Relaxed structures: bilayer GaGeS

The layers stand free in vacuum.

One layer alone (2 Ga, 2 Ge and 2 S atoms), relaxed in r2SCAN+rVV10:
6
Lattice="3.7622 0 0 -1.8811 3.2582 0 0 0 34.56" pbc="T T F"
S 0 2.172 18.843
Ga 1.881 1.086 19.819
Ge 1.881 1.086 22.237
Ge 0 0 23.154
Ga 0 0 25.571
S 0 2.172 26.547
